Relaxed structures from a DFT study of the reaction Nb-O + H2O → Nb-OH + H-O of one molecule with one Nb-O bond in amorphous Nb2O5

They can include metastable forms, forms that only their symmetry keeps from distorting, and reference structures, such as a clean host or a free molecule. Many lattices were held, and may come from another functional. Learned potentials proposed many of the starting structures, and made any amorphous part.

A cell of the film after the reaction (2 H, 30 Nb and 76 O atoms), relaxed in r2SCAN+rVV10:
108
Lattice="11.3899 -0.5111 0.0413 -0.4884 11.5831 0.5263 0.0426 0.534 10.9137" pbc="T T T"
O 1.105 6.718 0.327
O 10.101 0.595 0.5
O 2.964 2.154 0.812
O 10.176 7.051 0.871
O 7.543 7.247 0.903
Nb 0.565 8.54 0.883
O 7.394 0.052 1.026
O 0.034 3.934 1.032
O 2.66 4.74 1.043
Nb 10.34 5.072 1.14
O 8.557 4.728 1.269
Nb 6.615 5.492 1.285
Nb 3.081 6.495 1.306
O 4.929 6.429 1.429
O 4.99 9.699 1.398
O 2.467 8.534 1.575
Nb 1.623 3.118 1.703
O 5.856 3.816 1.657
Nb 8.976 -0.092 1.925
O 9.024 9.636 1.875
O 5.602 1.281 2.318
O 0.099 9.1 2.638
O 0.7 1.625 2.695
Nb 5.365 11.038 2.781
O 10.748 5.416 2.967
O 3.317 10.872 2.983
O 8.97 1.319 3.123
O 6.755 5.85 3.211
O 2.707 6.444 3.206
Nb 5.547 2.93 3.352
O 2.094 3.726 3.368
O 8.646 7.675 3.386
O 7.098 10.362 3.622
Nb 10.089 8.662 3.933
O 4.572 4.476 4.039
O 7.107 2.927 4.248
O 9.842 10.568 4.15
Nb 0.383 0.8 4.321
O 4.153 1.958 4.332
Nb 2.857 5.137 4.524
Nb 7.332 6.868 4.631
O 9.893 3.555 4.696
O 4.999 10.801 4.723
O 5.757 8.25 4.782
Nb 2.936 10.478 4.754
O 1.01 10.799 4.857
Nb 8.813 2.049 5.03
Nb 10.622 5.32 4.963
O 1.023 5.409 5.148
O 10.758 7.359 5.082
O 7.64 0.37 5.23
O 3.259 8.737 5.161
O 8.638 5.791 5.308
O 10.345 0.963 5.437
O 1.639 1.676 5.436
Nb 6.751 10.212 5.597
O 8.178 8.644 5.662
O 3.535 6.296 5.981
Nb 3.456 1.719 6.068
O 3.103 3.834 6.341
O 6.329 6.603 6.381
Nb 4.664 7.871 6.354
O 3.147 11.425 6.453
O 5.373 2.204 6.658
O 8.137 2.527 6.756
O 10.575 5.015 6.979
O 5.422 9.597 6.987
O 10.314 9.347 7.264
O 7.769 10.227 7.494
Nb 8.642 8.414 7.629
H 2.891 9.654 7.617
Nb 3.606 5.022 7.748
O 2.969 8.684 7.732
O 5.483 4.468 7.831
H 2.264 0.426 7.889
Nb 6.567 2.572 7.942
O 3.173 1.563 8.041
O 8.56 6.474 7.96
O 4.686 6.77 8.148
O 1.14 11.258 8.129
O 6.903 0.649 8.314
O 2.058 6.109 8.378
Nb 6.609 6.078 8.423
Nb 9.632 4.674 8.494
O 7.709 4.24 8.63
O 6.9 8.155 8.605
O 0.284 8.32 8.781
O 10.185 2.879 8.902
Nb -0.2 10.279 8.876
Nb 6.408 10.371 8.917
O 3.228 3.991 9.227
Nb 1.995 7.753 9.175
O 10.11 11.478 9.164
O 9.301 8.779 9.419
O 4.632 10.101 9.507
O 5.338 2.379 9.556
Nb 10.915 1.349 9.716
O 1.298 2.031 9.895
Nb 3.514 2.158 9.876
O 10.294 5.456 9.996
O 1.686 9.738 10.21
O 6.416 5.923 10.251
O 3.497 7.95 10.447
O 7.413 10.187 10.456
O 10.844 9.846 10.97
O 3.108 11.87 11.045
Nb 3.605 10.098 11.097
Nb 8.768 9.055 11.311

A cell of the film after the gas was taken out (30 Nb and 75 O atoms), relaxed in r2SCAN+rVV10:
105
Lattice="11.3899 -0.5111 0.0413 -0.4884 11.5831 0.5263 0.0426 0.534 10.9137" pbc="T T T"
O 10.036 0.461 0.311
Nb 8.653 8.476 0.479
O 0.9 6.669 0.673
O 3.254 2.17 0.921
O 2.598 4.697 0.9
O 10.08 7.095 0.883
O 7.393 7.3 0.942
O 7.327 0.051 0.975
Nb 0.524 8.534 0.955
O -0.007 3.948 1.151
O 8.546 4.801 1.241
Nb 10.406 5.083 1.201
Nb 3.042 6.437 1.247
Nb 6.625 5.383 1.292
O 4.869 6.338 1.353
O 4.926 9.73 1.375
O 2.436 8.557 1.514
Nb 1.683 3.038 1.581
O 5.837 3.777 1.716
Nb 8.893 -0.098 1.85
O 8.956 9.622 1.922
O 5.561 1.255 2.31
O 0.755 1.562 2.624
O 0.063 9.08 2.689
Nb 5.291 11.031 2.813
O 8.947 1.325 3.04
O 10.658 5.472 3.031
O 3.281 10.87 3.052
O 6.703 5.849 3.208
O 2.683 6.378 3.152
O 2.12 3.684 3.26
O 8.648 7.65 3.387
Nb 5.434 2.849 3.451
O 7.063 10.4 3.602
Nb 10.057 8.651 4.007
O 4.548 4.438 4.053
O 9.837 10.557 4.172
Nb 0.385 0.783 4.267
O 7.042 2.877 4.27
O 4.132 1.871 4.462
Nb 2.801 5.086 4.491
Nb 7.311 6.864 4.606
O 9.854 3.565 4.68
O 5.807 8.287 4.758
Nb 2.934 10.462 4.841
O 4.983 10.825 4.781
O 0.995 10.779 4.879
Nb 8.789 2.038 4.959
Nb 10.572 5.315 5.006
O 3.293 8.702 5.041
O 1.003 5.38 5.121
O 7.66 0.362 5.211
O 10.733 7.374 5.174
O 8.617 5.783 5.318
O 10.333 0.988 5.353
O 1.579 1.63 5.483
O 8.238 8.646 5.644
Nb 6.764 10.202 5.594
O 3.609 6.254 5.911
Nb 3.336 1.649 6.26
Nb 4.66 7.846 6.323
O 3.066 3.828 6.364
O 6.361 6.636 6.38
O 3.019 11.38 6.585
O 5.308 2.134 6.743
O 8.123 2.512 6.722
O 10.597 4.979 6.996
O 5.485 9.58 6.985
O 10.306 9.512 7.325
O 3.117 8.609 7.512
O 7.808 10.231 7.473
Nb 8.683 8.426 7.592
Nb 3.636 5.011 7.741
O 5.559 4.447 7.786
Nb 6.6 2.547 7.901
O 8.624 6.478 7.964
O 4.741 6.741 8.149
O 3.046 1.649 8.166
O 6.911 0.615 8.287
O 2.109 6.092 8.333
Nb 6.663 6.044 8.41
O 0.396 8.36 8.442
O 0.166 0.508 8.5
Nb 9.681 4.647 8.533
O 7.777 4.217 8.647
O 6.998 8.17 8.598
Nb 2.174 7.879 8.841
O 10.29 2.814 8.895
Nb 6.409 10.345 8.881
Nb -0.254 10.127 9.013
O 3.367 4.019 9.275
O 9.417 8.741 9.439
O 4.649 10.037 9.523
O 5.433 2.339 9.613
Nb 11.136 1.394 9.76
Nb 3.642 2.209 9.96
O 10.348 5.44 10.013
O 1.563 9.72 10.079
O 6.465 5.911 10.231
O 1.293 2.505 10.442
O 3.349 7.933 10.404
O 7.506 10.195 10.37
O 10.787 9.868 11.028
O 3.014 11.858 11.024
Nb 3.567 10.112 11.071

A cell of the film with the gas or its products, at a minimum along the reaction's path (2 H, 30 Nb and 76 O atoms), relaxed in r2SCAN+rVV10:
108
Lattice="11.3899 -0.5111 0.0413 -0.4884 11.5831 0.5263 0.0426 0.534 10.9137" pbc="T T T"
O 9.79 0.569 0.182
Nb 0.614 8.511 0.735
O 3.326 2.216 0.843
O 2.499 4.582 0.753
O 0.94 6.594 0.79
O 10.129 7.088 0.776
O 7.488 7.298 0.769
O 7.002 0.205 1.013
O 4.868 6.302 1.046
O -0.069 3.857 1.056
O 8.594 4.832 1.1
Nb 10.414 5.083 1.117
Nb 6.631 5.538 1.161
Nb 2.963 6.314 1.24
Nb 1.6 2.982 1.434
O 2.583 8.362 1.519
O 4.846 9.647 1.597
Nb 8.653 -0.054 1.692
O 6.021 3.757 1.655
O 8.848 9.748 1.756
O 0.184 9.06 2.515
O 0.76 1.48 2.629
O 5.39 1.236 2.754
Nb 5.141 10.983 2.939
O 8.942 1.23 2.997
O 10.696 5.37 2.975
O 6.895 5.942 3.046
O 2.823 6.051 3.009
O 2.018 3.643 3.132
H 2.6 8.435 3.067
Nb 5.594 3.028 3.348
O 8.861 7.695 3.319
O 3.156 10.814 3.349
O 7.001 10.395 3.541
O 4.795 4.752 3.816
Nb 10.336 8.557 3.964
O 2.598 8.414 4.082
O 7.186 2.997 4.206
O 10.001 10.398 4.237
Nb 0.387 0.725 4.268
H 2.342 7.524 4.384
O 3.885 2.641 4.514
Nb 3.049 4.548 4.479
Nb 7.553 6.809 4.532
O 5.83 8.079 4.627
O 10.068 3.423 4.689
O 4.966 10.427 4.828
Nb 8.838 2.021 4.908
Nb 10.847 5.197 4.915
O 1.271 5.421 4.953
O 10.989 7.25 5.115
Nb 2.869 10.244 5.115
O 1.05 10.704 5.07
O 7.619 0.336 5.159
O 8.818 5.691 5.168
O 10.333 0.872 5.32
O 1.593 1.587 5.527
O 8.263 8.585 5.603
Nb 6.86 10.15 5.564
O 3.792 6.162 5.727
Nb 4.857 7.649 6.168
Nb 3.315 1.794 6.305
O 6.584 6.513 6.296
O 3.261 11.622 6.375
O 2.95 3.908 6.465
O 5.329 2.235 6.605
O 8.17 2.466 6.641
O 3.192 8.72 6.561
O 10.794 4.941 6.93
O 5.673 9.464 6.968
O 10.48 9.268 7.216
O 7.944 10.236 7.436
Nb 8.761 8.381 7.573
O 5.524 4.535 7.722
Nb 6.61 2.591 7.809
Nb 3.614 5.176 7.768
O 8.759 6.435 7.877
O 2.173 6.503 7.989
O 4.813 6.864 8.047
O 1.603 10.107 7.997
O 6.859 0.655 8.185
O 3.078 1.699 8.181
Nb 6.77 6.031 8.319
Nb 9.78 4.661 8.419
O 11.386 0.065 8.457
O 7.837 4.213 8.456
Nb 2.276 8.302 8.513
O 7.087 8.088 8.566
O 10.354 2.823 8.816
Nb -0.085 10.265 8.83
Nb 6.466 10.373 8.774
O 3.304 4.145 9.224
O 9.47 8.787 9.324
O 0.585 8.404 9.431
O 5.546 2.583 9.536
O 4.72 10.038 9.501
Nb 11.066 1.399 9.752
O 10.452 5.401 9.91
Nb 3.788 2.261 9.97
O 6.561 5.822 10.122
O 3.199 8.149 10.104
O 7.534 10.225 10.262
O 4.094 0.447 10.525
O 1.264 2.374 10.497
O 1.751 10.358 10.655
O 10.778 9.892 10.925
Nb 3.638 10.136 11.062
Nb 8.826 9.063 11.25

A cell of the film with the gas or its products, at a minimum along the reaction's path (2 H, 30 Nb and 76 O atoms), relaxed in r2SCAN+rVV10:
108
Lattice="11.3899 -0.5111 0.0413 -0.4884 11.5831 0.5263 0.0426 0.534 10.9137" pbc="T T T"
O 9.747 0.589 0.104
Nb 0.617 8.54 0.723
O 0.944 6.627 0.834
O 10.119 7.106 0.8
O 7.478 7.293 0.794
O 3.32 2.265 0.862
O 2.509 4.641 0.857
O 6.949 0.264 0.959
O -0.07 3.882 1.057
O 8.581 4.843 1.122
Nb 10.39 5.112 1.135
O 4.845 6.313 1.117
Nb 6.593 5.526 1.167
Nb 2.937 6.387 1.349
Nb 1.59 3.02 1.445
O 2.576 8.452 1.508
O 4.886 9.606 1.522
Nb 8.62 -0.019 1.61
O 6.04 3.718 1.594
O 8.835 9.784 1.753
O 0.207 9.073 2.523
O 5.175 1.188 2.629
O 0.802 1.448 2.645
H 2.706 9.815 2.732
Nb 5.152 10.962 2.832
O 8.952 1.219 2.925
O 10.687 5.383 2.989
O 6.876 5.893 3.063
O 2.768 6.198 3.14
O 1.98 3.638 3.169
O 3.089 10.568 3.241
Nb 5.506 2.955 3.256
O 8.864 7.694 3.309
O 6.972 10.429 3.466
O 4.673 4.671 3.64
H 3.11 7.579 3.901
Nb 10.371 8.498 3.974
O 7.086 2.869 4.139
Nb 0.441 0.676 4.269
O 10.094 10.326 4.33
Nb 3.017 4.485 4.538
Nb 7.547 6.811 4.513
O 3.878 2.604 4.572
O 5.959 8.178 4.606
O 3.398 8.268 4.569
O 9.96 3.444 4.663
O 4.932 10.572 4.753
Nb 8.788 1.988 4.866
Nb 10.82 5.165 4.932
O 1.214 5.27 5.009
O 1.2 10.582 5.048
O 7.684 0.281 5.1
O 11.026 7.211 5.125
O 10.391 0.934 5.217
O 8.805 5.717 5.207
Nb 2.959 10.119 5.31
Nb 6.835 10.09 5.511
O 1.642 1.434 5.584
O 8.281 8.577 5.612
O 3.825 5.989 5.773
Nb 4.781 7.618 6.039
O 6.495 6.501 6.24
Nb 3.342 1.734 6.374
O 2.909 3.818 6.527
O 3.343 11.533 6.5
O 5.322 2.209 6.643
O 8.137 2.44 6.6
O 3.214 8.736 6.849
O 10.75 4.97 6.949
O 5.629 9.435 6.867
O 10.435 9.267 7.229
O 7.892 10.229 7.418
Nb 8.723 8.385 7.578
O 5.495 4.51 7.748
Nb 6.621 2.57 7.83
Nb 3.589 5.148 7.784
O 8.682 6.444 7.882
O 2.129 6.45 8.048
O 4.761 6.844 8.007
O 1.532 10.063 7.997
O 6.872 0.643 8.196
O 3.086 1.651 8.239
Nb 6.69 6.045 8.3
Nb 9.738 4.684 8.435
O 11.388 0.078 8.452
O 7.808 4.2 8.453
O 7.014 8.116 8.54
Nb 2.247 8.247 8.575
O 10.367 2.855 8.795
Nb -0.12 10.261 8.841
Nb 6.444 10.346 8.764
O 3.295 4.117 9.262
O 9.417 8.794 9.343
O 4.661 10.053 9.421
O 0.538 8.415 9.494
O 5.56 2.57 9.566
Nb 11.075 1.426 9.726
O 10.408 5.428 9.927
Nb 3.802 2.275 10.008
O 6.538 5.858 10.113
O 3.2 8.121 10.15
O 7.465 10.202 10.277
O 1.246 2.383 10.534
O 4.099 0.454 10.6
O 1.743 10.384 10.605
O 10.758 9.907 10.94
Nb 3.627 10.147 11.011
Nb 8.806 9.062 11.268

A cell of the film after the reaction (2 H, 30 Nb and 76 O atoms), relaxed in r2SCAN+rVV10:
108
Lattice="11.3899 -0.5111 0.0413 -0.4884 11.5831 0.5263 0.0426 0.534 10.9137" pbc="T T T"
O 9.746 0.584 0.095
Nb 0.629 8.499 0.734
O 2.469 4.57 0.813
O 0.929 6.576 0.821
O 10.123 7.095 0.816
O 7.475 7.308 0.794
O 6.98 0.255 0.941
O 3.302 2.195 0.867
O -0.113 3.841 1.087
O 8.568 4.841 1.118
Nb 10.386 5.078 1.144
O 4.821 6.299 1.124
Nb 6.591 5.538 1.157
Nb 1.584 2.997 1.435
Nb 2.915 6.322 1.384
O 2.602 8.328 1.473
Nb 8.653 -0.03 1.621
O 6.024 3.75 1.613
O 4.851 9.573 1.616
O 8.882 9.781 1.766
O 0.241 9.069 2.52
O 5.246 1.259 2.603
O 0.831 1.353 2.653
Nb 5.18 11.024 2.801
H 2.315 11.118 2.842
O 8.987 1.205 2.932
O 10.682 5.37 2.997
O 6.887 5.907 3.05
O 2.73 6.034 3.124
O 1.983 3.564 3.172
Nb 5.541 2.993 3.293
O 8.893 7.688 3.323
O 3.083 10.767 3.318
O 6.989 10.443 3.455
H 3.769 8.321 3.562
O 4.707 4.686 3.726
Nb 10.406 8.488 3.977
O 7.136 2.898 4.154
Nb 0.432 0.652 4.297
O 10.084 10.301 4.364
Nb 3.003 4.459 4.539
Nb 7.559 6.808 4.508
O 3.452 8.331 4.483
O 3.891 2.581 4.572
O 5.956 8.158 4.567
O 9.975 3.424 4.683
O 4.947 10.568 4.696
Nb 8.792 1.973 4.893
Nb 10.816 5.146 4.937
O 1.201 5.216 5.025
O 1.179 10.563 5.049
O 7.666 0.281 5.096
O 11.034 7.199 5.135
O 8.8 5.7 5.209
O 10.391 0.917 5.25
Nb 2.955 10.149 5.318
Nb 6.814 10.084 5.499
O 1.657 1.409 5.604
O 8.253 8.568 5.618
O 3.78 5.993 5.781
Nb 4.77 7.6 6.001
O 6.48 6.499 6.227
Nb 3.356 1.733 6.38
O 2.916 3.793 6.537
O 3.388 11.525 6.511
O 8.154 2.432 6.622
O 5.336 2.209 6.651
O 3.132 8.679 6.75
O 5.589 9.419 6.832
O 10.743 4.989 6.96
O 10.432 9.259 7.235
O 7.872 10.228 7.407
Nb 8.706 8.394 7.577
Nb 6.63 2.569 7.846
O 5.494 4.508 7.752
Nb 3.582 5.138 7.793
O 8.66 6.453 7.88
O 4.747 6.842 7.991
O 1.543 10.081 8.025
O 2.111 6.41 8.062
O 6.895 0.648 8.205
O 3.112 1.611 8.252
Nb 6.671 6.052 8.291
O 11.371 0.071 8.447
Nb 9.727 4.696 8.438
O 7.8 4.206 8.46
O 6.995 8.133 8.54
Nb 2.215 8.23 8.533
O 10.354 2.864 8.784
Nb -0.128 10.258 8.847
Nb 6.459 10.349 8.794
O 3.313 4.081 9.262
O 9.407 8.787 9.348
O 0.537 8.414 9.498
O 4.698 10.095 9.477
O 5.577 2.555 9.583
Nb 11.061 1.431 9.71
O 10.4 5.426 9.937
Nb 3.82 2.237 10.015
O 6.524 5.873 10.108
O 3.218 8.173 10.051
O 7.493 10.22 10.294
O 1.23 2.375 10.522
O 4.134 0.429 10.67
O 1.763 10.39 10.688
O 10.778 9.886 10.933
Nb 3.63 10.105 11.056
Nb 8.831 9.056 11.28

A cell of the film after the gas was taken out (30 Nb and 75 O atoms), relaxed in r2SCAN+rVV10:
105
Lattice="11.3899 -0.5111 0.0413 -0.4884 11.5831 0.5263 0.0426 0.534 10.9137" pbc="T T T"
O 9.914 0.544 0.217
O 3.33 2.247 0.837
O 2.54 4.679 0.849
O 7.48 7.309 0.79
Nb 0.592 8.521 0.809
O 0.925 6.623 0.935
O 10.111 7.109 0.851
O 7.133 0.256 1.011
O -0.056 3.888 1.079
O 8.589 4.847 1.135
Nb 10.399 5.097 1.207
Nb 6.615 5.545 1.191
O 4.882 6.346 1.239
Nb 1.635 3.076 1.445
Nb 2.971 6.429 1.413
O 4.957 9.697 1.449
O 2.557 8.474 1.502
O 6.069 3.75 1.621
Nb 8.76 -0.031 1.749
O 8.835 9.746 1.732
O 5.359 1.243 2.625
O 0.774 1.528 2.601
O 0.201 9.132 2.57
Nb 5.228 11.007 2.841
O 8.99 1.302 3.016
O 10.677 5.349 3.053
O 6.98 5.92 3.081
O 3.219 10.709 3.147
O 2.019 3.673 3.166
O 2.791 6.169 3.175
Nb 5.587 3.009 3.311
O 8.979 7.742 3.379
O 7.056 10.422 3.524
O 4.769 4.734 3.686
Nb 10.419 8.632 4.061
O 9.93 10.485 4.145
Nb 0.379 0.749 4.215
O 7.149 2.961 4.219
O 3.927 2.639 4.52
Nb 3.076 4.563 4.506
Nb 7.619 6.843 4.531
O 5.918 8.145 4.591
O 4.998 10.578 4.746
O 10.017 3.475 4.786
Nb 8.851 2.048 4.939
Nb 2.898 10.342 4.941
O 0.99 10.672 4.91
Nb 10.886 5.245 5.008
O 1.26 5.328 5.038
O 7.63 0.34 5.153
O 8.855 5.756 5.25
O 11.044 7.264 5.179
O 10.343 0.894 5.32
O 1.6 1.563 5.485
O 3.225 8.614 5.54
Nb 6.823 10.171 5.546
O 8.298 8.638 5.624
O 3.882 6.041 5.759
Nb 4.872 7.65 6.078
Nb 3.306 1.776 6.297
O 6.603 6.533 6.274
O 3.237 11.587 6.336
O 2.955 3.863 6.478
O 5.309 2.222 6.644
O 8.143 2.448 6.688
O 5.557 9.434 6.909
O 10.793 4.973 7.014
O 10.488 9.266 7.238
O 7.858 10.232 7.436
Nb 8.747 8.406 7.566
Nb 3.638 5.169 7.741
Nb 6.596 2.571 7.838
O 5.527 4.543 7.751
O 1.625 9.698 7.89
O 2.185 6.482 7.952
O 8.748 6.473 7.951
O 4.8 6.904 7.982
O 6.801 0.621 8.205
O 3.038 1.666 8.152
Nb 6.746 6.066 8.33
O 0.117 0.515 8.419
O 7.811 4.232 8.499
Nb 9.753 4.65 8.478
O 7.064 8.122 8.567
O 10.339 2.787 8.823
Nb 2.067 8.116 8.839
Nb 6.412 10.337 8.796
Nb -0.06 10.207 8.876
O 3.288 4.126 9.206
O 9.455 8.905 9.325
O 4.65 9.943 9.476
O 5.494 2.533 9.555
O 0.362 8.233 9.56
Nb 11.12 1.384 9.736
Nb 3.722 2.279 9.962
O 10.427 5.362 9.972
O 6.501 5.893 10.135
O 3.229 7.952 10.266
O 7.459 10.215 10.282
O 1.711 10.128 10.375
O 3.901 0.406 10.494
O 1.297 2.436 10.454
O 10.8 9.894 10.956
Nb 3.622 10.128 11.051
Nb 8.806 9.069 11.261

A cell of the film with the gas or its products, at a minimum along the reaction's path (2 H, 30 Nb and 76 O atoms), relaxed in r2SCAN+rVV10:
108
Lattice="11.3899 -0.5111 0.0413 -0.4884 11.5831 0.5263 0.0426 0.534 10.9137" pbc="T T T"
O 10.121 0.418 0.267
Nb 0.585 8.442 0.725
O 7.412 7.27 0.846
O 7.466 0.018 0.931
O 3.26 2.195 0.883
O 2.582 4.644 0.881
O 10.049 7.03 0.869
O 0.854 6.549 1.011
O -0.043 3.894 1.121
Nb 3.042 6.404 1.2
O 4.866 6.398 1.189
O 8.475 4.801 1.262
Nb 10.379 5.056 1.269
Nb 6.601 5.354 1.3
O 5.065 9.658 1.33
O 2.553 8.463 1.427
Nb 1.641 3.043 1.53
Nb 9.026 -0.15 1.822
O 5.783 3.768 1.759
O 9.067 9.571 1.89
O 5.581 1.183 2.112
O 0.147 9.052 2.495
O 0.75 1.552 2.578
Nb 5.437 10.965 2.703
O 3.393 10.762 2.92
O 9.066 1.299 3.004
O 10.534 5.352 3.081
O 2.837 6.299 3.124
O 2.044 3.679 3.232
O 6.605 5.874 3.198
Nb 5.382 2.643 3.39
O 8.654 7.634 3.352
O 7.183 10.375 3.561
Nb 10.157 8.633 3.788
O 4.508 4.176 4.101
O 9.943 10.51 4.122
Nb 0.424 0.807 4.239
O 7.023 2.692 4.164
O 4.057 1.496 4.289
Nb 2.811 5.007 4.449
Nb 7.34 6.872 4.558
O 5.787 8.265 4.661
Nb 3.052 10.675 4.742
O 5.11 10.861 4.681
O 9.874 3.554 4.769
O 1.128 10.869 4.789
Nb 8.821 2.028 4.888
O 10.791 7.356 5.002
Nb 10.599 5.337 5.083
O 1.034 5.411 5.103
O 7.782 0.34 5.238
O 3.313 8.917 5.23
O 10.375 0.97 5.326
O 8.638 5.803 5.312
O 1.619 1.639 5.479
O 8.171 8.644 5.631
Nb 6.842 10.207 5.555
O 3.697 6.284 5.766
Nb 4.726 7.85 6.218
Nb 3.354 1.599 6.291
O 3.033 3.842 6.333
O 6.433 6.697 6.362
O 5.271 2.19 6.552
O 8.073 2.54 6.657
O 3.106 11.337 6.705
O 5.574 9.608 6.904
O 10.596 5.033 7.05
O 10.206 9.215 7.233
H 3.147 9.74 7.381
O 7.857 10.239 7.531
Nb 8.561 8.291 7.578
O 5.502 4.47 7.668
Nb 3.568 5.082 7.654
Nb 6.55 2.58 7.788
O 3.469 8.875 7.775
O 1.169 9.452 7.767
O 1.982 6.276 7.885
O 8.549 6.37 8.023
O 4.707 6.755 8.061
O 6.779 0.648 8.243
O 3.036 1.672 8.156
O 0.092 0.435 8.393
Nb 6.584 6.002 8.421
Nb 9.606 4.548 8.536
O 7.694 4.131 8.648
O 6.908 8.14 8.619
H 4.12 9.235 8.611
O 10.274 2.717 8.814
Nb 1.867 7.902 8.76
Nb -0.252 10.077 8.844
Nb 6.508 10.388 8.875
O 3.263 4.14 9.198
O 9.322 8.71 9.366
O 5.415 2.519 9.533
O 0.226 8.128 9.638
O 4.692 9.854 9.551
Nb 11.165 1.327 9.68
Nb 3.652 2.321 9.945
O 10.247 5.265 10.037
O 6.387 5.823 10.217
O 3.025 7.626 10.197
O 1.755 9.973 10.231
O 1.327 2.463 10.35
O 7.54 10.269 10.369
O 3.811 0.417 10.503
O 10.787 9.801 10.921
Nb 3.581 10.202 11.107
Nb 8.756 8.949 11.314

A cell of the film with the gas or its products, at a minimum along the reaction's path (2 H, 30 Nb and 76 O atoms), relaxed in r2SCAN+rVV10:
108
Lattice="11.3899 -0.5111 0.0413 -0.4884 11.5831 0.5263 0.0426 0.534 10.9137" pbc="T T T"
O 10.121 0.419 0.273
Nb 0.566 8.452 0.738
O 7.406 7.266 0.847
O 7.462 0.015 0.916
O 3.265 2.197 0.875
O 2.586 4.657 0.874
O 10.043 7.027 0.864
O 0.858 6.557 1.008
O -0.035 3.9 1.108
Nb 3.033 6.411 1.234
O 4.858 6.399 1.193
O 8.474 4.798 1.26
Nb 10.377 5.059 1.262
Nb 6.599 5.358 1.299
O 5.074 9.64 1.308
Nb 1.648 3.046 1.518
O 2.533 8.475 1.481
Nb 9.018 -0.15 1.818
O 5.773 3.774 1.754
O 9.046 9.568 1.89
O 5.593 1.192 2.112
O 0.121 9.057 2.505
O 0.756 1.561 2.571
Nb 5.432 10.971 2.686
O 3.396 10.763 2.887
O 9.055 1.3 2.999
O 10.535 5.353 3.076
O 2.837 6.3 3.141
O 2.053 3.684 3.225
O 6.601 5.873 3.198
Nb 5.385 2.656 3.388
O 8.642 7.63 3.35
O 7.171 10.376 3.55
Nb 10.134 8.634 3.8
O 4.515 4.194 4.107
O 9.932 10.518 4.115
Nb 0.427 0.806 4.228
O 7.024 2.7 4.167
O 4.059 1.525 4.281
Nb 2.807 4.989 4.462
Nb 7.326 6.874 4.56
O 5.791 8.273 4.675
Nb 3.051 10.652 4.717
O 5.101 10.865 4.662
O 9.864 3.556 4.762
O 1.124 10.865 4.769
Nb 8.819 2.024 4.884
O 10.78 7.356 5.005
Nb 10.59 5.336 5.076
O 1.027 5.409 5.103
O 7.774 0.335 5.228
O 3.318 8.902 5.173
O 10.376 0.971 5.316
O 8.63 5.808 5.316
O 1.62 1.631 5.473
Nb 6.835 10.201 5.544
O 8.175 8.644 5.628
O 3.681 6.286 5.782
Nb 4.712 7.838 6.234
Nb 3.36 1.585 6.278
O 3.029 3.838 6.33
O 6.415 6.69 6.365
O 5.274 2.182 6.549
O 8.079 2.532 6.658
O 3.111 11.33 6.664
O 5.575 9.628 6.904
O 10.596 5.029 7.046
O 10.227 9.189 7.236
H 3.141 9.665 7.33
O 7.883 10.244 7.522
Nb 8.575 8.278 7.575
O 5.503 4.457 7.665
Nb 3.567 5.068 7.668
O 3.451 8.795 7.697
Nb 6.553 2.58 7.782
O 1.204 9.506 7.818
O 1.987 6.263 7.947
O 8.55 6.364 8.017
O 4.705 6.731 8.085
O 6.785 0.644 8.234
O 3.05 1.65 8.151
O 0.075 0.442 8.398
Nb 6.584 5.992 8.42
Nb 9.611 4.551 8.535
O 7.696 4.131 8.644
O 6.91 8.14 8.599
O 10.275 2.722 8.823
Nb 1.913 7.917 8.768
H 4.212 9.297 8.762
Nb 6.529 10.392 8.839
Nb -0.253 10.083 8.855
O 3.27 4.117 9.2
O 9.319 8.696 9.363
O 5.424 2.508 9.528
O 4.672 9.854 9.517
O 0.257 8.156 9.64
Nb 11.164 1.329 9.686
Nb 3.663 2.29 9.942
O 10.251 5.279 10.031
O 6.391 5.824 10.216
O 3.051 7.737 10.238
O 1.723 10.044 10.305
O 1.333 2.453 10.354
O 7.531 10.259 10.355
O 3.852 0.404 10.516
O 10.751 9.803 10.928
Nb 3.555 10.175 11.149
Nb 8.745 8.953 11.309
